Relaxed point defects in AlBO3 (R-3c)

Each is one defect in a periodic cell, named by the atoms that it adds and removes. Nearby atoms may have rearranged, and its site needn't be the most stable one. Unless it was free, the lattice is the bulk crystal's, which may come from another functional.

One interstitial H atom (Al2B2HO6, net moment 1 μB), relaxed in r2SCAN with the lattice free:
11
Lattice="2.2462 3.8905 0 2.2462 -3.8905 0 0 10.3746 -4.6991" pbc="T T T"
O 3.089 7.849 -3.592
O 0.688 9.008 -3.592
O 2.892 10.507 -3.592
B 2.223 11.715 -3.595
H 2.223 6.528 -2.654
Al 4.469 5.231 -2.371
B 2.223 6.528 -1.339
O 1.529 -0.022 -1.189
O 3.749 1.421 -1.189
O 1.39 2.622 -1.189
Al 2.223 3.934 -0.119
